Relaxed structures: SiN

In SiN, a fraction x of the Si atoms was replaced by Ge. Every composition used one cell of 8 atoms with 4 of these sites, and the atoms and the lattice relaxed.

SiN (Pnnm), relaxed in vdW-DF2 (VASP):
{"group": "Pnnm", "cell": {"a": 4.846, "b": 7.278, "c": 2.939}, "sites": [["N", "4g", 0.2158, 0.2234, 0.5], ["Si", "4g", 0.0378, 0.161, 0]]}

SiN (Pnnm), relaxed in LDA (CP2K):
{"group": "Pnnm", "cell": {"a": 4.756, "b": 7.153, "c": 2.871}, "sites": [["N", "4g", 0.2262, 0.2199, 0.5], ["Si", "4g", 0.0444, 0.1595, 0]]}

Si3GeN4 (Pm), relaxed in PBEsol (our DFT code):
{"group": "Pm", "cell": {"a": 4.824, "b": 2.929, "c": 7.377, "beta": 90.16}, "sites": [["Ge", "1a", 0.9575, 0, 0.1499], ["N", "1a", 0.275, 0, 0.2994], ["N", "1a", 0.7266, 0, 0.7245], ["N", "1b", 0.2283, 0.5, 0.7748], ["N", "1b", 0.7558, 0.5, 0.2171], ["Si", "1a", 0.0504, 0, 0.8294], ["Si", "1b", 0.4566, 0.5, 0.3456], ["Si", "1b", 0.5499, 0.5, 0.6593]]}

Si3GeN4 (Pm), relaxed in r2SCAN+D3(BJ) (our DFT code):
{"group": "Pm", "cell": {"a": 4.788, "b": 2.92, "c": 7.325, "beta": 90.16}, "sites": [["Ge", "1a", 0.9535, 0, 0.1496], ["N", "1a", 0.2691, 0, 0.3022], ["N", "1a", 0.7321, 0, 0.7227], ["N", "1b", 0.2336, 0.5, 0.7764], ["N", "1b", 0.7492, 0.5, 0.2139], ["Si", "1a", 0.0553, 0, 0.8297], ["Si", "1b", 0.4524, 0.5, 0.3462], ["Si", "1b", 0.5547, 0.5, 0.6592]]}

Si3GeN4 (Pm), relaxed in HSE06 (VASP):
{"group": "Pm", "cell": {"a": 4.814, "b": 2.921, "c": 7.35, "beta": 90.17}, "sites": [["Ge", "1a", 0.9597, 0, 0.1515], ["N", "1a", 0.2808, 0, 0.2956], ["N", "1a", 0.7216, 0, 0.726], ["N", "1b", 0.223, 0.5, 0.7726], ["N", "1b", 0.7622, 0.5, 0.2207], ["Si", "1a", 0.0467, 0, 0.8287], ["Si", "1b", 0.4596, 0.5, 0.3447], ["Si", "1b", 0.5463, 0.5, 0.6602]]}

Si3GeN4 (Pm), relaxed in LDA (CP2K):
{"group": "Pm", "cell": {"a": 4.777, "b": 2.909, "c": 7.269, "beta": 90.13}, "sites": [["Ge", "1a", 0.9539, 0, 0.1503], ["N", "1a", 0.2716, 0, 0.2993], ["N", "1a", 0.73, 0, 0.7225], ["N", "1b", 0.2317, 0.5, 0.7777], ["N", "1b", 0.754, 0.5, 0.2151], ["Si", "1a", 0.0527, 0, 0.8315], ["Si", "1b", 0.4538, 0.5, 0.3454], ["Si", "1b", 0.5522, 0.5, 0.6582]]}

SiGeN2 (Pmn21), relaxed in PBEsol (our DFT code):
{"group": "Pmn2_1", "cell": {"a": 2.967, "b": 4.935, "c": 7.456}, "sites": [["Ge", "2a", 0, 0.7114, 0.8489], ["N", "2a", 0, 0.0427, 0.7164], ["N", "2a", 0, 0.4726, 0.2662], ["Si", "2a", 0, 0.7878, 0.1685]]}

SiGeN2 (Pmn21), relaxed in vdW-DF2 (VASP):
{"group": "Pmn2_1", "cell": {"a": 3.031, "b": 5.029, "c": 7.611}, "sites": [["Ge", "2a", 0, 0.7098, 0.8499], ["N", "2a", 0, 0.0467, 0.7144], ["N", "2a", 0, 0.4749, 0.2649], ["Si", "2a", 0, 0.7879, 0.1708]]}

SiGeN2 (Pmn21), relaxed in r2SCAN+D3(BJ) (our DFT code):
{"group": "Pmn2_1", "cell": {"a": 2.959, "b": 4.909, "c": 7.401}, "sites": [["Ge", "2a", 0, 0.7099, 0.8486], ["N", "2a", 0, 0.0411, 0.7161], ["N", "2a", 0, 0.4746, 0.267], ["Si", "2a", 0, 0.7895, 0.1683]]}

SiGeN2 (Pmn21), relaxed in HSE06 (VASP):
{"group": "Pmn2_1", "cell": {"a": 2.96, "b": 4.912, "c": 7.442}, "sites": [["Ge", "2a", 0, 0.7127, 0.8475], ["N", "2a", 0, 0.0454, 0.7181], ["N", "2a", 0, 0.4706, 0.2661], ["Si", "2a", 0, 0.7861, 0.1683]]}

SiGeN2 (Pmn21), relaxed in LDA (CP2K):
{"group": "Pmn2_1", "cell": {"a": 2.945, "b": 4.873, "c": 7.342}, "sites": [["Ge", "2a", 0, 0.7075, 0.849], ["N", "2a", 0, 0.0367, 0.7138], ["N", "2a", 0, 0.4776, 0.2705], ["Si", "2a", 0, 0.7916, 0.1668]]}

SiGe3N4 (Pm), relaxed in PBEsol (our DFT code):
{"group": "Pm", "cell": {"a": 4.883, "b": 3.015, "c": 7.626, "beta": 90.37}, "sites": [["Ge", "1a", 0.0655, 0, 0.8418], ["Ge", "1a", 0.9451, 0, 0.1555], ["Ge", "1b", 0.4488, 0.5, 0.3564], ["N", "1a", 0.2464, 0, 0.3033], ["N", "1a", 0.7348, 0, 0.71], ["N", "1b", 0.255, 0.5, 0.7741], ["N", "1b", 0.7401, 0.5, 0.1946], ["Si", "1b", 0.5644, 0.5, 0.6642]]}

SiGe3N4 (Pm), relaxed in r2SCAN+D3(BJ) (our DFT code):
{"group": "Pm", "cell": {"a": 4.863, "b": 3.007, "c": 7.567, "beta": 90.29}, "sites": [["Ge", "1a", 0.0663, 0, 0.8414], ["Ge", "1a", 0.9448, 0, 0.1553], ["Ge", "1b", 0.4479, 0.5, 0.3565], ["N", "1a", 0.2458, 0, 0.3037], ["N", "1a", 0.7347, 0, 0.7109], ["N", "1b", 0.2544, 0.5, 0.7728], ["N", "1b", 0.7406, 0.5, 0.1952], ["Si", "1b", 0.5654, 0.5, 0.6643]]}

SiGe3N4 (Pm), relaxed in HSE06 (VASP):
{"group": "Pm", "cell": {"a": 4.915, "b": 3.009, "c": 7.589, "beta": 90.3}, "sites": [["Ge", "1a", 0.0543, 0, 0.8389], ["Ge", "1a", 0.9545, 0, 0.1575], ["Ge", "1b", 0.4566, 0.5, 0.354], ["N", "1a", 0.2647, 0, 0.2932], ["N", "1a", 0.719, 0, 0.7166], ["N", "1b", 0.2385, 0.5, 0.7678], ["N", "1b", 0.7601, 0.5, 0.2061], ["Si", "1b", 0.5523, 0.5, 0.6659]]}

SiGe3N4 (Pm), relaxed in LDA (CP2K):
{"group": "Pm", "cell": {"a": 4.847, "b": 2.987, "c": 7.476, "beta": 90.29}, "sites": [["Ge", "1a", 0.0621, 0, 0.8419], ["Ge", "1a", 0.9467, 0, 0.1563], ["Ge", "1b", 0.4494, 0.5, 0.3549], ["N", "1a", 0.2521, 0, 0.2997], ["N", "1a", 0.7318, 0, 0.7107], ["N", "1b", 0.2498, 0.5, 0.7746], ["N", "1b", 0.7474, 0.5, 0.1987], ["Si", "1b", 0.5606, 0.5, 0.6634]]}

GeN (Pnnm), relaxed in vdW-DF2 (VASP):
{"group": "Pnnm", "cell": {"a": 5.056, "b": 7.992, "c": 3.164}, "sites": [["Ge", "4g", 0.0635, 0.1545, 0], ["N", "4g", 0.243, 0.7028, 0]]}

GeN (Pnnm), relaxed in HSE06 (VASP):
{"group": "Pnnm", "cell": {"a": 4.945, "b": 7.695, "c": 3.056}, "sites": [["Ge", "4g", 0.0584, 0.1559, 0], ["N", "4g", 0.247, 0.2093, 0.5]]}

GeN (Pnnm), relaxed in LDA (CP2K):
{"group": "Pnnm", "cell": {"a": 4.914, "b": 7.562, "c": 3.03}, "sites": [["Ge", "4g", 0.0565, 0.1554, 0], ["N", "4g", 0.2451, 0.2087, 0.5]]}
